Relaxed crystal structures

Er2GeS (I41/amd), relaxed in r2SCAN:
{"group": "I4_1/amd", "origin": 2, "cell": {"a": 5.64, "c": 11.318}, "sites": [["Er", "8e", 0, 0.25, 0.1251], ["Ge", "4a", 0, 0.75, 0.125], ["S", "4b", 0, 0.25, 0.375]]}

Er2GeS (R-3m), relaxed in r2SCAN:
{"group": "R-3m", "cell": {"a": 3.999, "c": 19.608}, "sites": [["Er", "6c", 0, 0, 0.2514], ["Ge", "3a", 0, 0, 0], ["S", "3b", 0, 0, 0.5]]}
